Relaxed structures from a DFT study of an adlayer of SiCl on Ir(111)

They can include metastable forms and reference structures, such as a clean host or a free molecule. Learned potentials proposed many of the starting structures, and made any amorphous part.

A slab (Cl7Ir96Si7), relaxed in rev-vdW-DF2 with the first 64 atoms held:
110
Lattice="10.9144 0 0 -5.4572 9.4522 0 0 0 30" pbc="T T F"
Ir 1.364 0.788 6
Ir 4.093 0.788 6
Ir 6.822 0.788 6
Ir 9.55 0.788 6
Ir 0 3.151 6
Ir 2.729 3.151 6
Ir 5.457 3.151 6
Ir 8.186 3.151 6
Ir -1.364 5.514 6
Ir 1.364 5.514 6
Ir 4.093 5.514 6
Ir 6.822 5.514 6
Ir -2.729 7.877 6
Ir 0 7.877 6
Ir 2.729 7.877 6
Ir 5.457 7.877 6
Ir 0 0 8.228
Ir 2.729 0 8.228
Ir 5.457 0 8.228
Ir 8.186 0 8.228
Ir -1.364 2.363 8.228
Ir 1.364 2.363 8.228
Ir 4.093 2.363 8.228
Ir 6.822 2.363 8.228
Ir -2.729 4.726 8.228
Ir 0 4.726 8.228
Ir 2.729 4.726 8.228
Ir 5.457 4.726 8.228
Ir -4.093 7.089 8.228
Ir -1.364 7.089 8.228
Ir 1.364 7.089 8.228
Ir 4.093 7.089 8.228
Ir 0 1.575 10.456
Ir 2.729 1.575 10.456
Ir 5.457 1.575 10.456
Ir 8.186 1.575 10.456
Ir -1.364 3.938 10.456
Ir 1.364 3.938 10.456
Ir 4.093 3.938 10.456
Ir 6.822 3.938 10.456
Ir -2.729 6.301 10.456
Ir 0 6.301 10.456
Ir 2.729 6.301 10.456
Ir 5.457 6.301 10.456
Ir -4.093 8.665 10.456
Ir -1.364 8.665 10.456
Ir 1.364 8.665 10.456
Ir 4.093 8.665 10.456
Ir 1.364 0.788 12.684
Ir 4.093 0.788 12.684
Ir 6.822 0.788 12.684
Ir 9.55 0.788 12.684
Ir 0 3.151 12.684
Ir 2.729 3.151 12.684
Ir 5.457 3.151 12.684
Ir 8.186 3.151 12.684
Ir -1.364 5.514 12.684
Ir 1.364 5.514 12.684
Ir 4.093 5.514 12.684
Ir 6.822 5.514 12.684
Ir -2.729 7.877 12.684
Ir 0 7.877 12.684
Ir 2.729 7.877 12.684
Ir 5.457 7.877 12.684
Ir -0.001 0.007 14.879
Ir 8.18 0.003 14.937
Ir -1.359 2.362 14.896
Ir 1.374 2.367 14.909
Ir 4.082 2.369 14.918
Ir 6.825 2.36 14.902
Ir -2.719 4.72 14.924
Ir -0.009 4.731 14.933
Ir 2.73 4.715 14.909
Ir 5.465 4.72 14.894
Ir -4.085 7.085 14.886
Ir -1.354 7.084 14.924
Ir 1.368 7.085 14.896
Ir 4.086 7.086 14.879
Ir -2.72 9.448 14.894
Ir 0.004 9.451 14.902
Ir 0.031 1.525 17.105
Ir 5.465 1.571 17.09
Ir 1.38 3.929 17.123
Ir 6.846 3.921 17.122
Ir 2.787 6.3 17.105
Ir 5.462 6.358 17.113
Ir -4.139 8.632 17.113
Ir 4.15 8.631 17.061
Ir -1.337 8.652 17.122
Ir -2.75 6.314 17.151
Ir 2.744 1.563 17.278
Ir 8.196 1.554 17.278
Ir -1.341 3.931 17.272
Ir 4.111 3.931 17.278
Ir 0.018 6.285 17.272
Ir 1.388 8.666 17.278
Si 6.664 0.879 18.915
Si -1.193 2.247 18.898
Si 2.628 3.208 18.928
Si 5.615 4.842 18.851
Si -1.478 5.58 18.923
Si 1.55 6.998 18.898
Si -2.75 9.257 18.851
Cl 6.429 1.013 20.942
Cl -1.044 2.09 20.932
Cl 5.698 4.963 20.896
Cl 1.761 6.947 20.932
Cl -2.815 9.124 20.896
Cl 2.529 3.265 20.968
Cl -1.554 5.623 20.964

A slab (Cl7Ir96Si7), relaxed in rev-vdW-DF2 with the first 64 atoms held:
110
Lattice="10.9144 0 0 -5.4572 9.4522 0 0 0 30" pbc="T T F"
Ir 1.364 0.788 6
Ir 4.093 0.788 6
Ir 6.822 0.788 6
Ir 9.55 0.788 6
Ir 0 3.151 6
Ir 2.729 3.151 6
Ir 5.457 3.151 6
Ir 8.186 3.151 6
Ir -1.364 5.514 6
Ir 1.364 5.514 6
Ir 4.093 5.514 6
Ir 6.822 5.514 6
Ir -2.729 7.877 6
Ir 0 7.877 6
Ir 2.729 7.877 6
Ir 5.457 7.877 6
Ir 0 0 8.228
Ir 2.729 0 8.228
Ir 5.457 0 8.228
Ir 8.186 0 8.228
Ir -1.364 2.363 8.228
Ir 1.364 2.363 8.228
Ir 4.093 2.363 8.228
Ir 6.822 2.363 8.228
Ir -2.729 4.726 8.228
Ir 0 4.726 8.228
Ir 2.729 4.726 8.228
Ir 5.457 4.726 8.228
Ir -4.093 7.089 8.228
Ir -1.364 7.089 8.228
Ir 1.364 7.089 8.228
Ir 4.093 7.089 8.228
Ir 0 1.575 10.456
Ir 2.729 1.575 10.456
Ir 5.457 1.575 10.456
Ir 8.186 1.575 10.456
Ir -1.364 3.938 10.456
Ir 1.364 3.938 10.456
Ir 4.093 3.938 10.456
Ir 6.822 3.938 10.456
Ir -2.729 6.301 10.456
Ir 0 6.301 10.456
Ir 2.729 6.301 10.456
Ir 5.457 6.301 10.456
Ir -4.093 8.665 10.456
Ir -1.364 8.665 10.456
Ir 1.364 8.665 10.456
Ir 4.093 8.665 10.456
Ir 1.364 0.788 12.684
Ir 4.093 0.788 12.684
Ir 6.822 0.788 12.684
Ir 9.55 0.788 12.684
Ir 0 3.151 12.684
Ir 2.729 3.151 12.684
Ir 5.457 3.151 12.684
Ir 8.186 3.151 12.684
Ir -1.364 5.514 12.684
Ir 1.364 5.514 12.684
Ir 4.093 5.514 12.684
Ir 6.822 5.514 12.684
Ir -2.729 7.877 12.684
Ir 0 7.877 12.684
Ir 2.729 7.877 12.684
Ir 5.457 7.877 12.684
Ir 8.184 0 14.909
Ir -1.36 2.362 14.885
Ir 1.374 2.361 14.896
Ir 4.104 2.369 14.916
Ir 6.816 2.352 14.942
Ir -2.723 4.728 14.9
Ir 0.009 4.731 14.916
Ir 2.717 4.73 14.901
Ir 5.481 4.718 14.911
Ir -1.373 7.082 14.911
Ir 1.368 7.103 14.94
Ir 4.097 7.096 14.873
Ir 6.823 7.077 14.903
Ir -5.451 9.449 14.901
Ir -2.714 9.451 14.885
Ir 0.005 9.45 14.903
Ir 2.755 1.537 17.121
Ir -0.019 1.555 17.124
Ir 8.231 1.591 17.116
Ir -1.323 3.895 17.089
Ir 4.101 3.96 17.121
Ir -0.009 6.295 17.147
Ir 2.786 6.277 17.119
Ir 5.408 6.284 17.13
Ir -1.386 8.64 17.085
Ir 4.157 8.62 17.115
Ir -4.074 8.703 17.105
Ir 5.444 1.571 17.308
Ir 1.383 3.94 17.294
Ir 6.838 3.904 17.284
Ir -2.685 6.315 17.29
Ir 1.397 8.625 17.332
Si 6.665 7.224 18.845
Si 8.438 0.081 18.862
Si 1.373 2.188 18.861
Si 5.32 3.25 18.933
Si -2.509 4.609 18.896
Si 1.411 5.673 18.884
Si -0.19 9.31 18.911
Cl 8.634 0.165 20.901
Cl 1.366 2.036 20.903
Cl -2.242 4.441 20.918
Cl 1.496 5.803 20.925
Cl 6.527 7.379 20.883
Cl -0.468 9.168 20.932
Cl 5.168 3.378 20.967

A slab (Cl7Ir96Si7), relaxed in rev-vdW-DF2 with the first 64 atoms held:
110
Lattice="10.9144 0 0 -5.4572 9.4522 0 0 0 30" pbc="T T F"
Ir 1.364 0.788 6
Ir 4.093 0.788 6
Ir 6.822 0.788 6
Ir 9.55 0.788 6
Ir 0 3.151 6
Ir 2.729 3.151 6
Ir 5.457 3.151 6
Ir 8.186 3.151 6
Ir -1.364 5.514 6
Ir 1.364 5.514 6
Ir 4.093 5.514 6
Ir 6.822 5.514 6
Ir -2.729 7.877 6
Ir 0 7.877 6
Ir 2.729 7.877 6
Ir 5.457 7.877 6
Ir 0 0 8.228
Ir 2.729 0 8.228
Ir 5.457 0 8.228
Ir 8.186 0 8.228
Ir -1.364 2.363 8.228
Ir 1.364 2.363 8.228
Ir 4.093 2.363 8.228
Ir 6.822 2.363 8.228
Ir -2.729 4.726 8.228
Ir 0 4.726 8.228
Ir 2.729 4.726 8.228
Ir 5.457 4.726 8.228
Ir -4.093 7.089 8.228
Ir -1.364 7.089 8.228
Ir 1.364 7.089 8.228
Ir 4.093 7.089 8.228
Ir 0 1.575 10.456
Ir 2.729 1.575 10.456
Ir 5.457 1.575 10.456
Ir 8.186 1.575 10.456
Ir -1.364 3.938 10.456
Ir 1.364 3.938 10.456
Ir 4.093 3.938 10.456
Ir 6.822 3.938 10.456
Ir -2.729 6.301 10.456
Ir 0 6.301 10.456
Ir 2.729 6.301 10.456
Ir 5.457 6.301 10.456
Ir -4.093 8.665 10.456
Ir -1.364 8.665 10.456
Ir 1.364 8.665 10.456
Ir 4.093 8.665 10.456
Ir 1.364 0.788 12.684
Ir 4.093 0.788 12.684
Ir 6.822 0.788 12.684
Ir 9.55 0.788 12.684
Ir 0 3.151 12.684
Ir 2.729 3.151 12.684
Ir 5.457 3.151 12.684
Ir 8.186 3.151 12.684
Ir -1.364 5.514 12.684
Ir 1.364 5.514 12.684
Ir 4.093 5.514 12.684
Ir 6.822 5.514 12.684
Ir -2.729 7.877 12.684
Ir 0 7.877 12.684
Ir 2.729 7.877 12.684
Ir 5.457 7.877 12.684
Ir 2.728 0 14.926
Ir 1.373 2.346 14.9
Ir 4.099 2.36 14.9
Ir 6.827 2.362 14.925
Ir 9.538 2.353 14.897
Ir -2.712 4.717 14.902
Ir 0.018 4.743 14.894
Ir 2.726 4.729 14.922
Ir 5.446 4.722 14.875
Ir -4.088 7.092 14.88
Ir -1.364 7.088 14.899
Ir 1.377 7.082 14.938
Ir 4.1 7.089 14.905
Ir 0.006 9.448 14.878
Ir 2.729 9.441 14.905
Ir 5.444 9.441 14.942
Ir 5.481 1.537 17.122
Ir 0.016 1.608 17.116
Ir -1.317 3.913 17.108
Ir 1.355 3.919 17.109
Ir 4.132 3.952 17.122
Ir 6.81 3.968 17.142
Ir -2.757 6.285 17.137
Ir 5.534 6.258 17.076
Ir -1.329 8.686 17.108
Ir 1.341 8.676 17.101
Ir -4.064 8.632 17.152
Ir 2.727 1.569 17.298
Ir 8.198 1.61 17.274
Ir 0.012 6.302 17.294
Ir 2.748 6.268 17.307
Ir 4.137 8.663 17.332
Si 1.212 0.724 18.885
Si 4.249 2.421 18.865
Si 8.215 3.363 18.875
Si 1.343 5.327 18.931
Si 4.347 6.914 18.902
Si -1.506 7.2 18.86
Si 2.549 9.438 18.903
Cl 1.031 0.733 20.924
Cl 4.391 2.47 20.909
Cl 8.275 3.528 20.914
Cl 4.657 6.706 20.912
Cl -1.62 7.352 20.9
Cl 2.29 9.391 20.934
Cl 1.325 5.131 20.964

A slab (Cl7Ir96Si7), relaxed in rev-vdW-DF2 with the first 64 atoms held:
110
Lattice="10.9144 0 0 -5.4572 9.4522 0 0 0 30" pbc="T T F"
Ir 1.364 0.788 6
Ir 4.093 0.788 6
Ir 6.822 0.788 6
Ir 9.55 0.788 6
Ir 0 3.151 6
Ir 2.729 3.151 6
Ir 5.457 3.151 6
Ir 8.186 3.151 6
Ir -1.364 5.514 6
Ir 1.364 5.514 6
Ir 4.093 5.514 6
Ir 6.822 5.514 6
Ir -2.729 7.877 6
Ir 0 7.877 6
Ir 2.729 7.877 6
Ir 5.457 7.877 6
Ir 0 0 8.228
Ir 2.729 0 8.228
Ir 5.457 0 8.228
Ir 8.186 0 8.228
Ir -1.364 2.363 8.228
Ir 1.364 2.363 8.228
Ir 4.093 2.363 8.228
Ir 6.822 2.363 8.228
Ir -2.729 4.726 8.228
Ir 0 4.726 8.228
Ir 2.729 4.726 8.228
Ir 5.457 4.726 8.228
Ir -4.093 7.089 8.228
Ir -1.364 7.089 8.228
Ir 1.364 7.089 8.228
Ir 4.093 7.089 8.228
Ir 0 1.575 10.456
Ir 2.729 1.575 10.456
Ir 5.457 1.575 10.456
Ir 8.186 1.575 10.456
Ir -1.364 3.938 10.456
Ir 1.364 3.938 10.456
Ir 4.093 3.938 10.456
Ir 6.822 3.938 10.456
Ir -2.729 6.301 10.456
Ir 0 6.301 10.456
Ir 2.729 6.301 10.456
Ir 5.457 6.301 10.456
Ir -4.093 8.665 10.456
Ir -1.364 8.665 10.456
Ir 1.364 8.665 10.456
Ir 4.093 8.665 10.456
Ir 1.364 0.788 12.684
Ir 4.093 0.788 12.684
Ir 6.822 0.788 12.684
Ir 9.55 0.788 12.684
Ir 0 3.151 12.684
Ir 2.729 3.151 12.684
Ir 5.457 3.151 12.684
Ir 8.186 3.151 12.684
Ir -1.364 5.514 12.684
Ir 1.364 5.514 12.684
Ir 4.093 5.514 12.684
Ir 6.822 5.514 12.684
Ir -2.729 7.877 12.684
Ir 0 7.877 12.684
Ir 2.729 7.877 12.684
Ir 5.457 7.877 12.684
Ir 0.003 0 14.89
Ir 5.467 0.003 14.904
Ir -1.366 2.365 14.918
Ir 1.371 2.358 14.896
Ir 4.104 2.368 14.913
Ir 0.021 4.729 14.9
Ir 2.716 4.731 14.901
Ir 5.473 4.719 14.901
Ir 8.18 4.717 14.898
Ir -4.087 7.081 14.904
Ir -1.359 7.099 14.879
Ir 1.371 7.104 14.942
Ir 4.099 7.096 14.877
Ir -2.72 9.45 14.892
Ir 2.732 9.45 14.904
Ir 6.828 2.347 14.965
Ir 0.005 1.539 17.117
Ir 2.756 1.532 17.117
Ir -1.348 3.961 17.092
Ir 4.1 3.965 17.096
Ir -2.658 6.276 17.121
Ir -0.03 6.28 17.139
Ir 2.783 6.277 17.135
Ir 5.421 6.279 17.131
Ir -1.389 8.626 17.09
Ir 4.155 8.62 17.087
Ir -4.081 8.69 17.129
Ir 5.428 1.577 17.292
Ir 8.244 1.572 17.296
Ir 1.379 3.932 17.289
Ir 1.386 8.62 17.303
Ir 6.834 3.951 17.357
Si -4.066 7.073 18.799
Si 1.385 2.173 18.86
Si 5.249 3.249 18.934
Si 8.417 3.248 18.933
Si 1.375 5.647 18.879
Si -0.189 9.327 18.897
Si 2.966 9.325 18.899
Cl -4.052 7.074 20.849
Cl 1.387 1.992 20.901
Cl 1.376 5.739 20.922
Cl -0.421 9.2 20.924
Cl 3.216 9.186 20.922
Cl 5.02 3.391 20.959
Cl 8.651 3.386 20.958

A slab (Cl8Ir96Si8), relaxed in rev-vdW-DF2 with the first 64 atoms held:
112
Lattice="10.9144 0 0 -5.4572 9.4522 0 0 0 30" pbc="T T F"
Ir 1.364 0.788 6
Ir 4.093 0.788 6
Ir 6.822 0.788 6
Ir 9.55 0.788 6
Ir 0 3.151 6
Ir 2.729 3.151 6
Ir 5.457 3.151 6
Ir 8.186 3.151 6
Ir -1.364 5.514 6
Ir 1.364 5.514 6
Ir 4.093 5.514 6
Ir 6.822 5.514 6
Ir -2.729 7.877 6
Ir 0 7.877 6
Ir 2.729 7.877 6
Ir 5.457 7.877 6
Ir 0 0 8.228
Ir 2.729 0 8.228
Ir 5.457 0 8.228
Ir 8.186 0 8.228
Ir -1.364 2.363 8.228
Ir 1.364 2.363 8.228
Ir 4.093 2.363 8.228
Ir 6.822 2.363 8.228
Ir -2.729 4.726 8.228
Ir 0 4.726 8.228
Ir 2.729 4.726 8.228
Ir 5.457 4.726 8.228
Ir -4.093 7.089 8.228
Ir -1.364 7.089 8.228
Ir 1.364 7.089 8.228
Ir 4.093 7.089 8.228
Ir 0 1.575 10.456
Ir 2.729 1.575 10.456
Ir 5.457 1.575 10.456
Ir 8.186 1.575 10.456
Ir -1.364 3.938 10.456
Ir 1.364 3.938 10.456
Ir 4.093 3.938 10.456
Ir 6.822 3.938 10.456
Ir -2.729 6.301 10.456
Ir 0 6.301 10.456
Ir 2.729 6.301 10.456
Ir 5.457 6.301 10.456
Ir -4.093 8.665 10.456
Ir -1.364 8.665 10.456
Ir 1.364 8.665 10.456
Ir 4.093 8.665 10.456
Ir 1.364 0.788 12.684
Ir 4.093 0.788 12.684
Ir 6.822 0.788 12.684
Ir 9.55 0.788 12.684
Ir 0 3.151 12.684
Ir 2.729 3.151 12.684
Ir 5.457 3.151 12.684
Ir 8.186 3.151 12.684
Ir -1.364 5.514 12.684
Ir 1.364 5.514 12.684
Ir 4.093 5.514 12.684
Ir 6.822 5.514 12.684
Ir -2.729 7.877 12.684
Ir 0 7.877 12.684
Ir 2.729 7.877 12.684
Ir 5.457 7.877 12.684
Ir 10.902 0.007 14.922
Ir -1.359 2.359 14.904
Ir 1.369 2.36 14.889
Ir 4.099 2.361 14.904
Ir 6.809 2.37 14.922
Ir -2.724 4.723 14.889
Ir 0.006 4.724 14.904
Ir 2.716 4.733 14.922
Ir 5.462 4.722 14.904
Ir -4.087 7.087 14.904
Ir -1.376 7.096 14.922
Ir 1.369 7.085 14.904
Ir 4.098 7.086 14.889
Ir -2.724 9.448 14.904
Ir 0.005 9.449 14.889
Ir 2.735 9.45 14.904
Ir 2.755 1.56 17.096
Ir 8.197 1.569 17.108
Ir -1.338 3.923 17.096
Ir 4.104 3.932 17.108
Ir 0.011 6.295 17.108
Ir 5.483 6.286 17.096
Ir 1.39 8.649 17.096
Ir -4.082 8.658 17.108
Ir 0.009 1.561 17.266
Ir 5.474 1.574 17.266
Ir 1.381 3.937 17.266
Ir 6.831 3.924 17.266
Ir -2.712 6.3 17.265
Ir 2.738 6.287 17.266
Ir -1.355 8.65 17.267
Ir 4.11 8.664 17.267
Si 9.423 0.861 18.919
Si 1.528 2.268 18.896
Si 5.33 3.224 18.919
Si -2.565 4.632 18.896
Si 1.237 5.587 18.919
Si 4.256 6.994 18.896
Si -2.856 7.95 18.918
Si 0.164 9.358 18.897
Cl 1.675 2.183 20.936
Cl -2.418 4.546 20.936
Cl 4.402 6.909 20.937
Cl 0.312 9.273 20.937
Cl 9.29 0.937 20.958
Cl 5.199 3.3 20.958
Cl 1.105 5.662 20.958
Cl -2.989 8.026 20.957

A slab (Cl8Ir96Si8), relaxed in rev-vdW-DF2 with the first 64 atoms held:
112
Lattice="10.9144 0 0 -5.4572 9.4522 0 0 0 30" pbc="T T F"
Ir 1.364 0.788 6
Ir 4.093 0.788 6
Ir 6.822 0.788 6
Ir 9.55 0.788 6
Ir 0 3.151 6
Ir 2.729 3.151 6
Ir 5.457 3.151 6
Ir 8.186 3.151 6
Ir -1.364 5.514 6
Ir 1.364 5.514 6
Ir 4.093 5.514 6
Ir 6.822 5.514 6
Ir -2.729 7.877 6
Ir 0 7.877 6
Ir 2.729 7.877 6
Ir 5.457 7.877 6
Ir 0 0 8.228
Ir 2.729 0 8.228
Ir 5.457 0 8.228
Ir 8.186 0 8.228
Ir -1.364 2.363 8.228
Ir 1.364 2.363 8.228
Ir 4.093 2.363 8.228
Ir 6.822 2.363 8.228
Ir -2.729 4.726 8.228
Ir 0 4.726 8.228
Ir 2.729 4.726 8.228
Ir 5.457 4.726 8.228
Ir -4.093 7.089 8.228
Ir -1.364 7.089 8.228
Ir 1.364 7.089 8.228
Ir 4.093 7.089 8.228
Ir 0 1.575 10.456
Ir 2.729 1.575 10.456
Ir 5.457 1.575 10.456
Ir 8.186 1.575 10.456
Ir -1.364 3.938 10.456
Ir 1.364 3.938 10.456
Ir 4.093 3.938 10.456
Ir 6.822 3.938 10.456
Ir -2.729 6.301 10.456
Ir 0 6.301 10.456
Ir 2.729 6.301 10.456
Ir 5.457 6.301 10.456
Ir -4.093 8.665 10.456
Ir -1.364 8.665 10.456
Ir 1.364 8.665 10.456
Ir 4.093 8.665 10.456
Ir 1.364 0.788 12.684
Ir 4.093 0.788 12.684
Ir 6.822 0.788 12.684
Ir 9.55 0.788 12.684
Ir 0 3.151 12.684
Ir 2.729 3.151 12.684
Ir 5.457 3.151 12.684
Ir 8.186 3.151 12.684
Ir -1.364 5.514 12.684
Ir 1.364 5.514 12.684
Ir 4.093 5.514 12.684
Ir 6.822 5.514 12.684
Ir -2.729 7.877 12.684
Ir 0 7.877 12.684
Ir 2.729 7.877 12.684
Ir 5.457 7.877 12.684
Ir 0.002 0.006 14.896
Ir 2.73 0.001 14.887
Ir 5.467 -0.001 14.898
Ir 8.185 0.012 14.927
Ir 1.353 2.34 14.942
Ir -1.362 2.36 14.912
Ir 4.081 2.369 14.918
Ir 6.824 2.357 14.902
Ir -2.721 4.723 14.91
Ir -0.006 4.727 14.923
Ir 2.726 4.714 14.904
Ir 5.46 4.724 14.893
Ir -4.096 7.104 14.904
Ir -1.355 7.082 14.899
Ir 1.372 7.087 14.886
Ir 4.096 7.079 14.874
Ir 5.471 1.575 17.098
Ir 1.38 3.932 17.112
Ir 6.845 3.928 17.115
Ir -2.734 6.3 17.11
Ir 2.783 6.289 17.093
Ir 5.466 6.327 17.112
Ir -1.316 8.644 17.086
Ir 4.087 8.61 17.068
Ir -1.345 3.963 17.249
Ir -4.045 8.605 17.23
Ir 0.031 1.55 17.304
Ir 2.77 1.583 17.264
Ir 8.184 1.582 17.288
Ir 4.111 3.937 17.287
Ir 0.035 6.288 17.261
Ir 1.39 8.671 17.272
Si 6.671 0.869 18.923
Si 2.609 3.224 18.925
Si 5.62 4.819 18.864
Si -1.474 5.651 18.907
Si 1.566 7.005 18.892
Si 5.345 9.143 18.882
Si -2.517 9.351 18.883
Si -1.333 2.425 18.961
Cl 5.716 4.879 20.913
Cl -1.599 5.841 20.937
Cl 1.768 6.927 20.927
Cl 5.15 8.716 20.879
Cl -2.36 9.29 20.924
Cl 6.512 0.973 20.959
Cl -1.293 2.521 21.003
Cl 2.457 3.282 20.964

A slab (Cl8Ir96Si8), relaxed in rev-vdW-DF2 with the first 64 atoms held:
112
Lattice="10.9144 0 0 -5.4572 9.4522 0 0 0 30" pbc="T T F"
Ir 1.364 0.788 6
Ir 4.093 0.788 6
Ir 6.822 0.788 6
Ir 9.55 0.788 6
Ir 0 3.151 6
Ir 2.729 3.151 6
Ir 5.457 3.151 6
Ir 8.186 3.151 6
Ir -1.364 5.514 6
Ir 1.364 5.514 6
Ir 4.093 5.514 6
Ir 6.822 5.514 6
Ir -2.729 7.877 6
Ir 0 7.877 6
Ir 2.729 7.877 6
Ir 5.457 7.877 6
Ir 0 0 8.228
Ir 2.729 0 8.228
Ir 5.457 0 8.228
Ir 8.186 0 8.228
Ir -1.364 2.363 8.228
Ir 1.364 2.363 8.228
Ir 4.093 2.363 8.228
Ir 6.822 2.363 8.228
Ir -2.729 4.726 8.228
Ir 0 4.726 8.228
Ir 2.729 4.726 8.228
Ir 5.457 4.726 8.228
Ir -4.093 7.089 8.228
Ir -1.364 7.089 8.228
Ir 1.364 7.089 8.228
Ir 4.093 7.089 8.228
Ir 0 1.575 10.456
Ir 2.729 1.575 10.456
Ir 5.457 1.575 10.456
Ir 8.186 1.575 10.456
Ir -1.364 3.938 10.456
Ir 1.364 3.938 10.456
Ir 4.093 3.938 10.456
Ir 6.822 3.938 10.456
Ir -2.729 6.301 10.456
Ir 0 6.301 10.456
Ir 2.729 6.301 10.456
Ir 5.457 6.301 10.456
Ir -4.093 8.665 10.456
Ir -1.364 8.665 10.456
Ir 1.364 8.665 10.456
Ir 4.093 8.665 10.456
Ir 1.364 0.788 12.684
Ir 4.093 0.788 12.684
Ir 6.822 0.788 12.684
Ir 9.55 0.788 12.684
Ir 0 3.151 12.684
Ir 2.729 3.151 12.684
Ir 5.457 3.151 12.684
Ir 8.186 3.151 12.684
Ir -1.364 5.514 12.684
Ir 1.364 5.514 12.684
Ir 4.093 5.514 12.684
Ir 6.822 5.514 12.684
Ir -2.729 7.877 12.684
Ir 0 7.877 12.684
Ir 2.729 7.877 12.684
Ir 5.457 7.877 12.684
Ir 2.739 0.001 14.884
Ir -1.353 2.362 14.87
Ir 1.369 2.359 14.888
Ir 4.104 2.374 14.903
Ir 6.814 2.357 14.926
Ir -2.727 4.723 14.886
Ir 0.013 4.73 14.898
Ir 2.725 4.731 14.92
Ir 5.472 4.742 14.935
Ir -1.372 7.081 14.9
Ir 1.379 7.107 14.94
Ir 4.092 7.092 14.912
Ir 6.821 7.081 14.897
Ir 5.442 9.432 14.916
Ir 0.002 9.451 14.9
Ir 2.722 9.45 14.895
Ir 2.764 1.537 17.115
Ir -0.017 1.553 17.109
Ir 8.23 1.598 17.067
Ir -1.312 3.884 17.084
Ir 4.104 3.928 17.104
Ir 0.001 6.302 17.106
Ir -1.387 8.635 17.09
Ir -4.066 8.71 17.082
Ir -2.642 6.272 17.234
Ir 2.721 6.253 17.244
Ir 5.443 1.564 17.308
Ir 1.385 3.903 17.285
Ir 6.832 3.892 17.271
Ir 5.51 6.275 17.268
Ir 1.375 8.648 17.325
Ir 4.146 8.666 17.27
Si 8.301 0.251 18.898
Si 1.374 2.138 18.858
Si 5.315 3.232 18.931
Si -2.527 4.554 18.882
Si 1.196 5.544 18.911
Si 4.101 6.982 18.944
Si -3.877 7.321 18.873
Si -0.206 9.311 18.921
Cl 8.438 0.655 20.904
Cl 1.371 1.982 20.903
Cl -2.369 4.377 20.915
Cl 0.961 5.602 20.939
Cl -3.623 7.623 20.884
Cl 5.156 3.319 20.968
Cl 4.048 6.84 20.986
Cl -0.42 9.181 20.951

A slab (Cl8Ir96Si8), relaxed in rev-vdW-DF2 with the first 64 atoms held:
112
Lattice="10.9144 0 0 -5.4572 9.4522 0 0 0 30" pbc="T T F"
Ir 1.364 0.788 6
Ir 4.093 0.788 6
Ir 6.822 0.788 6
Ir 9.55 0.788 6
Ir 0 3.151 6
Ir 2.729 3.151 6
Ir 5.457 3.151 6
Ir 8.186 3.151 6
Ir -1.364 5.514 6
Ir 1.364 5.514 6
Ir 4.093 5.514 6
Ir 6.822 5.514 6
Ir -2.729 7.877 6
Ir 0 7.877 6
Ir 2.729 7.877 6
Ir 5.457 7.877 6
Ir 0 0 8.228
Ir 2.729 0 8.228
Ir 5.457 0 8.228
Ir 8.186 0 8.228
Ir -1.364 2.363 8.228
Ir 1.364 2.363 8.228
Ir 4.093 2.363 8.228
Ir 6.822 2.363 8.228
Ir -2.729 4.726 8.228
Ir 0 4.726 8.228
Ir 2.729 4.726 8.228
Ir 5.457 4.726 8.228
Ir -4.093 7.089 8.228
Ir -1.364 7.089 8.228
Ir 1.364 7.089 8.228
Ir 4.093 7.089 8.228
Ir 0 1.575 10.456
Ir 2.729 1.575 10.456
Ir 5.457 1.575 10.456
Ir 8.186 1.575 10.456
Ir -1.364 3.938 10.456
Ir 1.364 3.938 10.456
Ir 4.093 3.938 10.456
Ir 6.822 3.938 10.456
Ir -2.729 6.301 10.456
Ir 0 6.301 10.456
Ir 2.729 6.301 10.456
Ir 5.457 6.301 10.456
Ir -4.093 8.665 10.456
Ir -1.364 8.665 10.456
Ir 1.364 8.665 10.456
Ir 4.093 8.665 10.456
Ir 1.364 0.788 12.684
Ir 4.093 0.788 12.684
Ir 6.822 0.788 12.684
Ir 9.55 0.788 12.684
Ir 0 3.151 12.684
Ir 2.729 3.151 12.684
Ir 5.457 3.151 12.684
Ir 8.186 3.151 12.684
Ir -1.364 5.514 12.684
Ir 1.364 5.514 12.684
Ir 4.093 5.514 12.684
Ir 6.822 5.514 12.684
Ir -2.729 7.877 12.684
Ir 0 7.877 12.684
Ir 2.729 7.877 12.684
Ir 5.457 7.877 12.684
Ir 10.9 0.01 14.916
Ir -1.354 2.344 14.884
Ir 1.375 2.361 14.891
Ir 4.101 2.359 14.908
Ir 6.805 2.366 14.898
Ir -2.711 4.735 14.878
Ir 0.011 4.722 14.927
Ir 2.716 4.738 14.926
Ir 5.456 4.717 14.894
Ir -4.089 7.094 14.892
Ir -1.358 7.091 14.945
Ir 1.364 7.075 14.925
Ir 4.101 7.086 14.89
Ir -2.72 9.448 14.902
Ir 0.014 9.443 14.888
Ir 2.73 9.447 14.907
Ir 2.757 1.561 17.091
Ir 8.188 1.6 17.108
Ir -1.389 3.911 17.068
Ir 4.113 3.924 17.129
Ir 6.857 3.935 17.119
Ir 5.501 6.272 17.097
Ir 1.379 8.649 17.09
Ir -4.096 8.662 17.089
Ir 2.751 6.3 17.24
Ir 0.005 1.574 17.264
Ir 5.478 1.588 17.293
Ir 1.401 3.935 17.273
Ir -2.756 6.297 17.269
Ir -1.367 8.673 17.252
Ir 4.099 8.684 17.251
Ir -0.014 6.289 17.407
Si 9.413 0.891 18.91
Si 1.534 2.255 18.895
Si 5.498 3.314 18.892
Si -1.563 5.213 18.926
Si 4.291 7.039 18.875
Si -2.884 8 18.907
Si 0.156 9.349 18.896
Si 1.472 5.521 18.993
Cl 9.259 1.009 20.945
Cl 1.719 2.143 20.931
Cl 5.499 3.407 20.94
Cl -1.81 4.82 20.922
Cl 4.553 7.02 20.904
Cl -2.986 8.088 20.947
Cl 0.312 9.234 20.935
Cl 1.547 5.579 21.034
